Relaxed point defects in AsNa3 (Fm-3m)

Each is one defect in a periodic cell, named by the atoms that it adds and removes. Nearby atoms may have rearranged, and its site needn't be the most stable one. Unless it was free, the lattice is the bulk crystal's, which may come from another functional.

One As vacancy (As11Na36, charge +3), relaxed in r2SCAN+rVV10:
47
Lattice="0 7.0447 -7.0447 0 -7.0447 -7.0447 -10.567 0 -3.5223" pbc="T T T"
As -7.097 0.005 -14.144
Na -3.699 0.047 -14.085
Na -10.522 0.01 -13.73
Na -8.732 -1.831 -12.402
Na -8.717 1.831 -12.382
Na -5.332 -1.694 -12.31
Na -5.353 1.707 -12.29
Na -1.9 -1.916 -12.169
Na -1.894 1.923 -12.17
As -7.047 -3.547 -10.566
Na -10.562 -3.141 -10.576
Na -7.283 -0.038 -10.584
As -3.516 0.001 -10.622
As -7.044 3.588 -10.564
Na -3.833 -3.519 -10.531
Na -3.835 3.533 -10.55
Na -1.878 -5.123 -8.952
Na -1.843 -1.808 -8.868
Na -1.843 1.818 -8.874
Na -1.881 5.125 -8.948
Na -5.3 -5.333 -8.825
Na -5.284 -1.65 -8.802
Na -5.286 1.65 -8.815
Na -8.718 1.808 -8.758
Na -5.277 5.33 -8.791
Na -8.69 -5.132 -8.674
Na -8.73 -1.807 -8.737
Na -8.698 5.135 -8.667
As -3.53 -3.581 -7.054
Na -6.745 -3.527 -7.081
Na -6.747 3.521 -7.079
As -7.057 0.003 -6.993
Na -3.284 0.023 -7.037
As -0.002 0.001 -7.048
Na -0.005 3.141 -7.037
As -3.53 3.553 -7.049
Na -8.685 -1.919 -5.444
Na -8.67 1.918 -5.446
Na -5.229 -1.711 -5.338
Na -5.242 1.697 -5.303
Na -1.852 -1.83 -5.233
Na -1.848 1.829 -5.222
Na -0.052 0.004 -3.89
As -0.002 -3.525 -3.526
Na -6.871 -0.053 -3.537
As -3.477 -0.007 -3.472
As -0.001 3.521 -3.528

One As vacancy (As11Na36, charge -3), relaxed in r2SCAN+rVV10:
47
Lattice="0 7.0447 -7.0447 0 -7.0447 -7.0447 -10.567 0 -3.5223" pbc="T T T"
Na -3.738 -0.145 -14.056
As -7.014 0.026 -13.965
Na -1.765 1.764 -12.453
Na -1.703 -1.715 -12.408
Na -8.758 -1.789 -12.312
Na -8.78 1.84 -12.338
Na -5.198 1.751 -12.306
Na -5.294 -1.755 -12.237
As -6.976 -3.559 -10.587
Na -3.508 -3.502 -10.612
Na -10.524 -3.37 -10.616
Na -7.108 0.121 -10.58
As -6.886 3.384 -10.554
As -0.003 3.514 -10.572
Na -3.583 3.563 -10.561
As -3.43 0.028 -10.495
Na -0.037 0.021 -10.357
Na -8.819 -5.338 -8.86
Na -5.32 -1.716 -8.858
Na -8.759 5.318 -8.898
Na -5.225 -5.256 -8.794
Na -8.773 -1.843 -8.835
Na -1.789 -1.812 -8.811
Na -5.252 1.72 -8.758
Na -8.771 1.825 -8.799
Na -1.824 1.851 -8.787
Na -5.339 5.26 -8.83
Na -1.754 5.332 -8.766
Na -1.814 -5.322 -8.719
Na -10.539 -0.004 -7.263
Na -6.995 -3.552 -7.072
As -3.68 -3.385 -7.064
As -7.144 -0.03 -7.124
Na -3.476 -0.13 -7.025
As -0.003 0.005 -7.047
Na -0.053 3.346 -7.014
Na -7.046 3.539 -7.001
As -3.602 3.564 -7.025
Na -5.283 1.766 -5.374
Na -5.38 -1.751 -5.318
Na -1.783 -1.843 -5.28
Na -1.824 1.785 -5.305
Na -8.807 -1.773 -5.163
Na -8.859 1.713 -5.211
As -3.561 -0.029 -3.658
Na -6.838 0.141 -3.56
As -0.004 3.518 -3.523

One As vacancy (As11Na36, charge -1, atomic moments summing to 0.5 μB), relaxed in r2SCAN+rVV10:
47
Lattice="0 7.0447 -7.0447 0 -7.0447 -7.0447 -10.567 0 -3.5223" pbc="T T T"
Na -3.74 -0.052 -14.065
As -7.029 0.004 -14.031
Na -1.755 -1.745 -12.387
Na -1.774 1.759 -12.413
Na -8.768 -1.784 -12.328
Na -5.273 -1.749 -12.274
Na -8.752 1.813 -12.34
Na -5.268 1.77 -12.303
Na -3.547 -3.551 -10.6
As -6.957 -3.495 -10.581
Na -7.08 0.048 -10.569
As -6.963 3.454 -10.556
Na -3.562 3.496 -10.559
As -0.004 3.517 -10.571
As -3.476 0.037 -10.527
Na -10.561 3.33 -10.54
Na -0.018 0.042 -10.376
Na -8.796 -5.287 -8.871
Na -8.784 5.305 -8.868
Na -5.269 -5.251 -8.804
Na -8.77 -1.813 -8.824
Na -1.799 -1.794 -8.837
Na -5.283 -1.724 -8.836
Na -5.289 1.727 -8.782
Na -8.761 1.802 -8.78
Na -1.809 1.806 -8.795
Na -5.305 5.249 -8.813
Na -1.777 5.288 -8.751
Na -1.794 -5.308 -8.749
Na -10.55 -0.018 -7.25
Na -7.018 -3.488 -7.072
As -3.608 -3.448 -7.063
Na -0.01 -3.336 -7.077
As -7.097 -0.039 -7.091
Na -3.493 -0.054 -7.041
As 0 0.003 -7.047
As -3.616 3.5 -7.034
Na -7.02 3.561 -7.007
Na -5.313 -1.77 -5.32
Na -1.809 -1.809 -5.277
Na -5.303 1.754 -5.34
Na -1.811 1.787 -5.292
Na -8.816 -1.758 -5.215
Na -8.812 1.746 -5.227
Na -6.839 0.042 -3.553
As -3.545 -0.007 -3.589
As -0.002 3.519 -3.522

One interstitial As atom (As13Na36, charge +1, atomic moments summing to 0.9 μB), loosely relaxed in r2SCAN+rVV10:
49
Lattice="0 7.0447 -7.0447 0 -7.0447 -7.0447 -10.567 0 -3.5223" pbc="T T T"
Na -9.248 1.318 -15.362
Na -3.152 0.358 -14.388
As -7.039 -0.024 -14.052
Na -4.825 -1.365 -12.741
Na -1.66 -1.752 -12.484
Na -8.839 -1.83 -12.299
Na -5.256 1.774 -12.287
Na -8.855 1.573 -12.191
Na -1.842 1.698 -12.104
As -6.361 -3.03 -11.293
Na -3.426 -3.336 -10.822
Na -6.854 -0.099 -10.626
Na -10.479 3.47 -10.638
As -7.044 3.496 -10.53
As -3.483 -0.104 -10.444
Na -3.601 3.517 -10.429
As -0.042 3.505 -10.398
Na -0.373 -0.409 -10.194
As -7.727 -4.05 -9.758
Na -1.702 -5.088 -8.927
Na -5.236 5.402 -8.869
Na -5.242 -5.251 -8.768
Na -8.77 1.714 -8.784
Na -5.279 1.68 -8.772
Na -8.825 5.222 -8.771
Na -1.756 5.25 -8.788
Na -5.309 -1.866 -8.659
Na -1.762 1.747 -8.74
Na -1.819 -1.994 -8.607
Na -8.94 -1.662 -8.621
Na -6.827 3.648 -7.203
As -0.035 -6.98 -7.088
Na -3.413 -0.113 -7.07
As -3.473 3.493 -7.135
As -0.047 -0.12 -7.002
As -7.046 -0.016 -6.999
As -3.514 -3.588 -6.915
Na -7.275 -3.687 -6.799
Na -0.093 -3.717 -6.701
Na -5.142 1.638 -5.388
Na -8.784 1.842 -5.345
Na -1.725 1.754 -5.324
Na -5.319 -1.76 -5.236
Na -8.813 -1.719 -5.226
Na -1.797 -1.791 -5.145
As -0.004 3.548 -3.573
As -3.478 0.076 -3.484
Na -7.217 0.056 -3.404
Na -0.105 0.073 -3.397

One interstitial As atom (As13Na36, charge -1), loosely relaxed in r2SCAN+rVV10:
49
Lattice="0 7.0447 -7.0447 0 -7.0447 -7.0447 -10.567 0 -3.5223" pbc="T T T"
As -9.685 0.097 -16.802
Na -3.662 -0.001 -14.37
As -6.944 -0.003 -14.059
Na -10.256 0.042 -14.027
Na -5.297 -1.673 -12.431
Na -1.621 -1.559 -12.41
Na -1.633 1.553 -12.447
Na -5.332 1.664 -12.436
Na -8.827 -1.831 -12.283
Na -8.818 1.833 -12.27
Na -3.6 -3.207 -10.897
Na -3.61 3.159 -10.922
As -0.002 -3.521 -10.565
As -6.962 -3.385 -10.611
Na -7.066 -0.024 -10.616
As -3.51 -0.004 -10.599
As -6.992 3.43 -10.624
As -0.001 3.523 -10.565
Na -10.521 -3.852 -10.535
Na -2.133 4.92 -9.097
Na -2.062 -4.98 -9.044
Na -5.272 -5.069 -8.813
Na -8.841 -1.708 -8.791
Na -5.261 -1.709 -8.8
Na -1.709 -1.727 -8.815
Na -8.867 1.742 -8.804
Na -5.3 1.707 -8.813
Na -1.732 1.705 -8.826
Na -5.292 5.079 -8.799
Na -8.508 4.982 -8.569
Na -8.444 -4.905 -8.521
Na -0.055 3.85 -7.127
As -3.574 -3.427 -6.989
As -7.058 0.005 -7.024
Na -3.502 0.021 -6.98
As -0.001 0.002 -7.045
As -3.605 3.389 -7.004
Na -6.957 -3.155 -6.696
Na -6.966 3.203 -6.726
Na -1.742 -1.84 -5.346
Na -1.736 1.836 -5.333
Na -5.24 -1.658 -5.181
Na -8.931 -1.548 -5.169
Na -8.937 1.554 -5.211
Na -5.277 1.678 -5.184
As -3.624 0.011 -3.556
Na -0.313 -0.042 -3.586
Na -6.904 0.01 -3.229
As -0.883 -0.09 -0.812

One interstitial Na atom (As12Na37, charge +1), relaxed in r2SCAN+rVV10:
49
Lattice="0 7.0447 -7.0447 0 -7.0447 -7.0447 -10.567 0 -3.5223" pbc="T T T"
As -6.983 0.077 -14.222
As -0.188 0.081 -13.903
Na -3.156 -0.123 -13.462
Na -8.806 -1.614 -12.495
Na -8.852 1.603 -12.467
Na -5.335 -1.747 -12.417
Na -5.306 1.845 -12.372
Na -1.689 -2.073 -12.277
Na -1.747 2.039 -12.344
Na -10.398 -3.408 -10.872
As -7.112 -3.482 -10.783
Na -0.334 0.002 -10.744
Na -10.357 3.388 -10.694
Na -7.006 0.076 -10.636
As -3.551 0.069 -10.551
As -7.111 3.516 -10.556
Na -3.858 -3.565 -10.492
Na -3.583 3.579 -10.429
Na -1.651 -5.328 -8.904
Na -8.751 -1.789 -8.93
Na -1.827 -1.806 -8.902
Na -8.951 -5.257 -8.828
Na -5.284 -1.552 -8.764
Na -8.83 1.706 -8.802
Na -5.329 1.75 -8.759
Na -1.759 1.823 -8.824
Na -8.826 5.325 -8.807
Na -1.821 5.314 -8.756
Na -5.362 5.137 -8.723
Na -4.538 -6.089 -8.614
Na -6.273 -4.276 -8.26
As -3.57 -3.603 -7.242
As -0.016 -0.021 -7.119
As -10.557 -3.425 -6.987
As -7.14 -0.052 -7.017
Na -3.288 0.108 -7.014
As -10.488 3.501 -7.032
As -3.544 3.51 -7.047
Na -7.224 3.413 -6.942
Na -7.684 -2.971 -6.326
Na -1.781 -1.927 -5.458
Na -5.206 -1.803 -5.401
Na -5.293 1.703 -5.36
Na -8.874 1.654 -5.298
Na -1.738 1.858 -5.276
Na -9.137 -1.351 -5.077
Na -0.163 -0.209 -3.885
As -3.408 -0.154 -3.79
Na -6.863 0.014 -3.465

As in place of one Na atom (As13Na35, charge +2), relaxed in r2SCAN+rVV10:
48
Lattice="0 7.0447 -7.0447 0 -7.0447 -7.0447 -10.567 0 -3.5223" pbc="T T T"
As -6.811 0.312 -14.301
As -10.532 -3.371 -13.835
Na -3.663 -0.046 -13.777
Na -8.658 1.963 -12.526
Na -8.757 -1.452 -12.41
Na -1.725 1.722 -12.442
Na -1.677 -1.763 -12.292
Na -5.427 -1.67 -12.173
Na -5.393 1.821 -12.071
Na -10.33 3.767 -10.82
Na -10.195 -3.438 -10.749
Na -3.279 3.657 -10.729
Na -3.594 -3.294 -10.591
As -10.497 0.031 -10.607
As -0.175 3.487 -10.578
As -3.516 0.029 -10.536
As -7.163 3.582 -10.387
Na -0.388 0.176 -10.284
As -6.883 -3.783 -10.204
Na -7.433 0.445 -10.11
Na -4.873 -5.748 -9.237
Na -1.72 -5.373 -8.863
Na -5.203 5.238 -8.919
Na -5.37 -1.561 -8.764
Na -5.122 1.824 -8.836
Na -9.026 -5.322 -8.725
Na -1.845 -1.75 -8.724
Na -1.899 5.316 -8.695
Na -8.923 5.366 -8.673
Na -8.619 -1.957 -8.584
Na -9.146 1.898 -8.639
Na -1.867 1.91 -8.615
As -6.442 -4.144 -7.63
As -3.895 -3.79 -7.279
Na -6.969 3.259 -7.301
As -7.055 0.163 -7.068
Na -3.58 0.085 -6.856
As -3.666 3.637 -6.863
Na -8.495 -1.983 -5.597
Na -5.47 -1.903 -5.414
Na -1.568 -1.778 -5.443
Na -8.858 1.64 -5.354
Na -1.713 1.849 -5.252
Na -5.295 1.687 -5.245
As -3.352 -0.249 -3.827
As -10.563 -0.036 -3.576
Na -7.335 -0.124 -3.52
Na -0.076 -0.328 -3.443

As in place of one Na atom (As13Na35, charge +4), loosely relaxed in r2SCAN+rVV10:
48
Lattice="0 7.0447 -7.0447 0 -7.0447 -7.0447 -10.567 0 -3.5223" pbc="T T T"
As -7.312 0.322 -14.413
Na -10.491 -0.032 -14.084
Na -3.536 -0.002 -14.08
Na -5.341 1.807 -12.409
Na -5.24 -1.892 -12.298
Na -8.856 -1.758 -12.288
Na -1.728 -1.719 -12.302
Na -1.895 1.778 -12.292
Na -8.794 1.763 -12.245
As -3.676 -0.083 -10.674
Na -3.85 3.599 -10.673
As -7.057 3.52 -10.551
Na -3.198 -3.422 -10.438
As -10.298 -6.733 -10.264
As -7.313 -3.775 -10.278
Na -6.887 0.256 -10.326
Na -10.556 3.266 -10.311
Na -5.142 -5.247 -8.858
Na -1.817 5.202 -8.867
Na -5.321 5.36 -8.863
As -8.807 -5.269 -8.807
Na -5.304 -1.819 -8.759
Na -1.682 -1.724 -8.778
Na -8.809 -1.641 -8.801
Na -8.805 1.717 -8.821
Na -1.821 1.673 -8.849
Na -8.793 5.213 -8.813
Na -1.715 -5.231 -8.718
Na -5.1 1.718 -8.739
As -10.278 -3.853 -7.357
Na -7.045 3.264 -7.351
Na -7.032 -3.536 -7.074
As -10.554 3.533 -7.074
As -3.514 3.639 -7.085
As -3.513 -3.517 -7.034
Na -0.009 -3.514 -7.038
Na -3.5 -0.255 -6.974
As -7.025 0.041 -7.037
As -0.029 0.036 -7.038
Na -8.799 1.793 -5.372
Na -1.945 1.776 -5.367
Na -8.738 -1.757 -5.314
Na -1.72 -1.832 -5.303
Na -5.359 -1.734 -5.312
Na -5.227 1.715 -5.253
Na -0.166 0.334 -3.778
Na -7.103 0.024 -3.551
As -3.372 -0.045 -3.475

As in place of one Na atom (As13Na35, charge -2), relaxed in r2SCAN+rVV10:
48
Lattice="0 7.0447 -7.0447 0 -7.0447 -7.0447 -10.567 0 -3.5223" pbc="T T T"
As -6.993 -0.443 -13.992
Na -3.811 -0.354 -13.824
Na -8.595 2.011 -12.877
Na -5.514 2.001 -12.824
Na -1.738 1.547 -12.367
Na -8.847 -1.872 -12.252
Na -1.634 -1.847 -12.336
Na -5.326 -1.898 -12.016
Na -3.453 3.439 -10.964
Na -7.232 0.32 -10.877
Na -10.334 3.484 -10.915
As -3.481 -0.085 -10.574
As -10.452 0.134 -10.555
As -7.038 3.506 -10.637
As -10.442 6.876 -10.626
As -0.068 -3.533 -10.465
As -0.405 3.455 -10.521
As -7.175 -3.512 -10.334
Na -3.177 -3.525 -10.285
Na -0.091 -0.004 -10.306
Na -10.523 -3.461 -10.084
Na -5.229 1.754 -8.975
Na -5.222 5.254 -9.016
Na -1.878 5.239 -8.764
Na -8.715 -5.547 -8.749
Na -5.266 -5.346 -8.722
Na -5.253 -1.691 -8.721
Na -8.669 -1.452 -8.71
Na -1.936 1.781 -8.728
Na -8.796 1.888 -8.724
Na -8.831 5.161 -8.731
Na -1.707 -1.674 -8.573
Na -1.728 -5.359 -8.544
As -7.106 -3.515 -7.781
Na -6.718 3.527 -7.169
As -3.17 -3.487 -6.965
As -6.969 0.453 -6.905
As -3.573 3.53 -6.929
Na -3.812 0.249 -6.673
Na -8.658 -1.975 -5.802
Na -5.559 -2.05 -5.778
Na -1.659 1.873 -5.316
Na -1.748 -1.582 -5.223
Na -8.836 1.893 -5.194
Na -5.323 1.914 -4.959
Na -7.211 -0.312 -3.815
As -3.463 0.121 -3.483
Na -0.109 0.163 -3.309

As in place of one Na atom (As13Na35, charge -4), loosely relaxed in r2SCAN+rVV10:
48
Lattice="0 7.0447 -7.0447 0 -7.0447 -7.0447 -10.567 0 -3.5223" pbc="T T T"
As -7.063 -0.357 -14.071
Na -3.746 0.122 -14.052
Na -10.296 0.297 -14.028
Na -5.519 1.967 -12.454
Na -8.848 -1.84 -12.372
Na -8.541 2.012 -12.421
Na -5.28 -1.832 -12.317
Na -1.73 -1.695 -12.306
Na -1.771 1.699 -12.33
As -7.091 -3.555 -10.924
Na -3.506 3.577 -10.702
As -10.487 0.037 -10.589
Na -7.063 -0.004 -10.575
As -3.594 -0.032 -10.566
Na -3.408 -3.529 -10.489
As -0.402 3.505 -10.508
Na -10.561 -3.567 -10.447
As -7.001 3.562 -10.211
Na -1.636 -1.713 -8.855
Na -1.691 -5.353 -8.825
Na -1.897 1.721 -8.772
Na -8.803 1.838 -8.815
Na -5.235 1.832 -8.785
Na -8.846 5.237 -8.785
Na -5.257 5.238 -8.756
Na -1.832 5.35 -8.791
Na -8.533 -5.077 -8.685
Na -5.493 -5.08 -8.673
Na -8.56 -1.966 -8.658
Na -5.532 -2.012 -8.726
Na -0.099 3.523 -7.156
As -7.031 -3.525 -7.052
As -3.108 -3.5 -7.109
Na -3.787 -0.294 -7.091
Na -10.353 -0.118 -7.06
As -7.019 0.355 -7.072
Na -7.042 3.522 -7.043
As -3.395 3.58 -6.972
Na -8.582 -1.974 -5.414
Na -5.557 -1.965 -5.411
Na -1.729 -1.695 -5.299
Na -1.783 1.687 -5.321
Na -8.823 1.793 -5.339
Na -5.242 1.817 -5.311
As -0.128 3.462 -3.604
As -10.502 -0.033 -3.542
Na -7.046 -0.001 -3.518
As -3.587 0.029 -3.52

As in place of one Na atom (As13Na35, charge +1, atomic moments summing to 0.4 μB), relaxed in r2SCAN+rVV10:
48
Lattice="0 7.0447 -7.0447 0 -7.0447 -7.0447 -10.567 0 -3.5223" pbc="T T T"
As -0.014 -0.028 -14.058
As -7.005 -0.288 -14.011
Na -3.68 -0.244 -13.821
Na -8.725 1.797 -12.595
Na -1.738 1.67 -12.423
Na -5.503 1.828 -12.437
Na -1.736 -1.875 -12.251
Na -8.862 -1.679 -12.295
Na -5.321 -1.757 -12.112
Na -10.233 3.855 -10.939
Na -3.365 3.489 -10.807
As -10.522 0.062 -10.613
As -3.493 0.16 -10.617
Na -10.442 -3.564 -10.485
Na -7.305 0.374 -10.517
As -7.159 3.523 -10.532
Na -3.595 -3.631 -10.401
Na -0.266 0.079 -10.419
As -0.084 -3.492 -10.267
As -6.852 -3.507 -10.236
Na -5.264 5.197 -8.952
Na -5.344 -5.878 -8.94
Na -5.209 1.901 -8.887
Na -1.822 -5.43 -8.804
Na -8.731 -1.672 -8.791
Na -5.232 -1.236 -8.8
Na -1.921 5.256 -8.759
Na -1.86 -1.677 -8.721
Na -9.007 1.878 -8.68
Na -1.778 1.895 -8.684
Na -8.675 -5.366 -8.625
Na -8.963 5.233 -8.563
As -6.325 -3.579 -7.775
As -3.841 -3.595 -7.313
Na -6.868 3.559 -7.195
As -7.073 0.285 -7.012
As -3.592 3.544 -6.903
Na -3.52 0.417 -6.767
Na -10.395 -0.223 -6.618
Na -8.235 -2.312 -5.993
Na -5.339 -1.755 -5.409
Na -1.597 -1.555 -5.284
Na -8.804 1.818 -5.238
Na -1.566 1.868 -5.197
Na -5.381 1.73 -5.107
As -0.139 -3.516 -3.651
Na -7.616 -0.502 -3.734
As -3.477 -0.099 -3.649

As in place of one Na atom (As13Na35, charge +3, atomic moments summing to 0.4 μB), relaxed in r2SCAN+rVV10:
48
Lattice="0 7.0447 -7.0447 0 -7.0447 -7.0447 -10.567 0 -3.5223" pbc="T T T"
As -7.235 0.205 -14.316
Na -10.507 -0.018 -14.09
Na -3.549 -0.047 -14.065
Na -5.322 1.786 -12.39
Na -5.277 -1.868 -12.295
Na -8.823 -1.76 -12.305
Na -1.73 -1.728 -12.315
Na -8.793 1.746 -12.273
Na -1.866 1.772 -12.304
As -3.629 -0.079 -10.654
Na -3.803 3.596 -10.655
As -7.057 3.505 -10.555
Na -10.532 -3.529 -10.546
Na -3.242 -3.426 -10.461
As -7.24 -3.701 -10.364
Na -6.914 0.211 -10.371
Na -10.541 3.302 -10.368
As -10.356 -6.799 -10.336
Na -1.776 5.227 -8.873
Na -5.326 5.353 -8.87
As -8.83 -5.282 -8.782
Na -5.164 -5.252 -8.848
Na -5.298 -1.81 -8.772
Na -8.8 -1.66 -8.795
Na -1.68 -1.73 -8.778
Na -8.799 1.726 -8.808
Na -5.115 1.717 -8.757
Na -1.829 1.698 -8.843
Na -8.798 5.227 -8.812
Na -1.742 -5.238 -8.73
Na -7.023 3.316 -7.315
As -10.358 -3.756 -7.246
Na -7.054 -3.557 -7.088
As -10.56 3.525 -7.076
As -3.528 3.642 -7.099
As -3.518 -3.51 -7.03
Na -3.497 -0.249 -6.974
As -7.022 0.039 -7.039
As -0.017 0.034 -7.035
Na -8.799 1.791 -5.365
Na -1.922 1.798 -5.378
Na -8.766 -1.755 -5.308
Na -1.718 -1.837 -5.292
Na -5.376 -1.741 -5.298
Na -5.224 1.732 -5.254
Na -0.161 0.304 -3.762
As -3.398 -0.027 -3.494
Na -7.125 0.068 -3.525

As in place of one Na atom (As13Na35, charge -1, atomic moments summing to 0.5 μB), relaxed in r2SCAN+rVV10:
48
Lattice="0 7.0447 -7.0447 0 -7.0447 -7.0447 -10.567 0 -3.5223" pbc="T T T"
As -6.98 -0.437 -14.002
Na -3.77 -0.368 -13.849
Na -8.565 1.939 -12.817
Na -5.501 1.944 -12.729
Na -1.724 1.549 -12.392
Na -8.839 -1.851 -12.272
Na -1.635 -1.858 -12.342
Na -5.314 -1.878 -12.042
Na -3.453 3.429 -10.947
Na -10.299 3.482 -10.911
Na -7.218 0.293 -10.822
As -3.48 -0.046 -10.586
As -10.458 0.123 -10.568
As -0.237 3.442 -10.616
As -7.064 3.502 -10.625
As -10.451 6.88 -10.641
As -0.085 -3.522 -10.412
As -7.15 -3.493 -10.302
Na -3.222 -3.527 -10.29
Na -0.115 -0.045 -10.315
Na -10.505 -3.452 -10.175
Na -5.23 1.769 -8.97
Na -5.219 5.247 -9.016
Na -1.839 5.219 -8.804
Na -8.747 -5.587 -8.741
Na -5.3 -5.432 -8.715
Na -5.284 -1.587 -8.705
Na -8.707 -1.411 -8.698
Na -1.879 1.772 -8.736
Na -8.817 1.899 -8.709
Na -8.834 5.165 -8.732
Na -1.766 -1.668 -8.582
Na -1.771 -5.352 -8.549
As -7.123 -3.512 -7.796
Na -6.718 3.527 -7.187
As -3.337 -3.494 -6.992
As -3.544 3.525 -6.961
As -6.966 0.443 -6.91
Na -3.785 0.282 -6.7
Na -5.545 -1.993 -5.676
Na -8.649 -1.925 -5.747
Na -1.751 -1.584 -5.263
Na -1.653 1.874 -5.307
Na -8.829 1.874 -5.203
Na -5.311 1.898 -4.978
Na -7.212 -0.3 -3.777
As -3.464 0.089 -3.498
Na -0.124 0.204 -3.284

As in place of one Na atom (As13Na35, charge -3, atomic moments summing to 0.5 μB), loosely relaxed in r2SCAN+rVV10:
48
Lattice="0 7.0447 -7.0447 0 -7.0447 -7.0447 -10.567 0 -3.5223" pbc="T T T"
As -7.052 -0.121 -14.038
Na -3.687 0.245 -14.031
Na -10.337 0.402 -13.946
Na -8.837 -1.796 -12.403
Na -5.451 2.017 -12.377
Na -5.276 -1.778 -12.335
Na -1.736 -1.611 -12.289
Na -1.761 1.787 -12.303
Na -8.587 2.066 -12.323
As -7.092 -3.58 -10.983
Na -3.389 -3.555 -10.634
As -10.482 0.004 -10.601
Na -7.049 -0.008 -10.564
As -3.593 -0.003 -10.55
Na -3.483 3.64 -10.494
As -0.394 3.532 -10.447
As -6.993 3.591 -10.158
Na -1.716 -5.367 -8.9
Na -1.648 -1.725 -8.913
Na -5.498 -2.066 -8.794
Na -8.813 1.776 -8.81
Na -5.236 1.792 -8.758
Na -8.607 -5.059 -8.741
Na -5.448 -5.06 -8.742
Na -8.635 -2.042 -8.743
Na -1.883 1.729 -8.699
Na -8.845 5.313 -8.739
Na -5.256 5.332 -8.708
Na -1.797 5.371 -8.713
Na -0.032 -3.632 -7.164
As -3.127 -3.526 -7.163
Na -3.753 -0.379 -7.16
Na -10.399 -0.235 -7.096
As -7.029 0.122 -7.108
As -7.039 -3.543 -7.047
Na -7.03 3.52 -7.047
Na -0.129 3.56 -6.983
As -3.429 3.592 -6.945
Na -8.63 -1.994 -5.365
Na -5.482 -1.996 -5.373
Na -8.819 1.711 -5.398
Na -1.741 -1.772 -5.332
Na -1.791 1.616 -5.337
Na -5.247 1.731 -5.346
As -0.093 3.454 -3.627
As -10.495 0.017 -3.519
Na -7.043 -0.006 -3.52
As -3.583 -0.017 -3.537

Na in place of one As atom (As11Na37, charge +2), relaxed in r2SCAN+rVV10:
48
Lattice="0 7.0447 -7.0447 0 -7.0447 -7.0447 -10.567 0 -3.5223" pbc="T T T"
As -7.077 -0.026 -14.12
Na -3.628 0.104 -14.091
Na -10.566 0.041 -13.878
Na -8.736 1.796 -12.378
Na -8.788 -1.792 -12.348
Na -5.287 -1.657 -12.304
Na -5.397 1.717 -12.341
Na -1.949 -1.923 -12.182
Na -1.91 1.951 -12.182
Na -3.863 -3.61 -10.606
As -7 -3.49 -10.58
As -0.015 -3.519 -10.568
Na -7.214 -0.043 -10.571
As -3.532 0.08 -10.6
As -0.015 3.522 -10.566
Na -10.536 3.27 -10.545
Na -3.877 3.37 -10.514
As -7.031 3.536 -10.547
Na -1.909 -5.106 -8.979
Na -1.956 5.085 -8.958
Na -1.848 -1.766 -8.872
Na -5.238 -1.649 -8.86
Na -5.338 -5.325 -8.812
Na -8.789 -1.804 -8.792
Na -1.815 1.808 -8.821
Na -5.259 5.329 -8.797
Na -8.643 -5.083 -8.659
Na -5.355 1.639 -8.748
Na -8.74 1.77 -8.75
Na -8.68 5.1 -8.638
As -3.556 -3.535 -7.066
Na -6.717 -3.361 -7.094
Na -0.074 -3.271 -7.064
As -7.072 -0.08 -7.011
Na -3.336 0.041 -7.043
As -0.016 0.002 -7.043
As -3.591 3.491 -7.03
Na -6.72 3.609 -7.002
Na -8.689 -1.958 -5.424
Na -8.651 1.929 -5.44
Na -5.198 -1.7 -5.284
Na -5.299 1.655 -5.31
Na -1.857 -1.801 -5.228
Na -1.803 1.786 -5.241
Na -0.014 -0.04 -3.727
Na -6.96 -0.095 -3.521
Na -10.565 0.001 -3.525
As -3.524 0.025 -3.489

Na in place of one As atom (As11Na37, charge -2, atomic moments summing to 0.5 μB), relaxed in r2SCAN+rVV10:
48
Lattice="0 7.0447 -7.0447 0 -7.0447 -7.0447 -10.567 0 -3.5223" pbc="T T T"
Na -3.542 -0.122 -14.04
As -6.946 0.028 -13.963
Na -8.764 -1.748 -12.359
Na -8.789 1.809 -12.352
Na -5.213 1.708 -12.3
Na -1.854 1.849 -12.302
Na -1.837 -1.817 -12.243
Na -5.277 -1.667 -12.241
Na -3.737 -3.559 -10.605
Na -10.522 -3.472 -10.629
As -6.949 -3.508 -10.593
As 0 -3.516 -10.56
As -10.562 0.002 -10.568
As 0 3.525 -10.558
Na -0.094 0.042 -10.485
Na -7.133 0.12 -10.545
As -6.916 3.415 -10.546
Na -3.722 3.531 -10.544
As -3.479 0.022 -10.45
Na -1.872 -5.27 -8.869
Na -1.852 5.268 -8.895
Na -5.234 -5.352 -8.786
Na -8.772 -1.83 -8.832
Na -1.782 -1.808 -8.825
Na -5.305 -1.671 -8.844
Na -5.259 1.669 -8.767
Na -8.798 1.83 -8.784
Na -1.797 1.824 -8.774
Na -5.314 5.358 -8.83
Na -8.726 -5.259 -8.719
Na -8.693 5.272 -8.744
As -7.087 -0.019 -7.172
Na -6.831 -3.546 -7.08
As -3.646 -3.414 -7.061
Na -3.446 -0.116 -7.055
Na -10.475 -0.044 -7.123
As -3.615 3.509 -7.019
Na -0.032 3.489 -7.025
Na -6.821 3.561 -7.016
Na -5.293 1.669 -5.376
Na -8.72 1.816 -5.379
Na -8.698 -1.846 -5.311
Na -1.77 -1.806 -5.262
Na -5.357 -1.713 -5.31
Na -1.785 1.757 -5.26
As -3.616 -0.022 -3.663
Na -7.025 0.124 -3.564
Na -10.563 0.002 -3.523
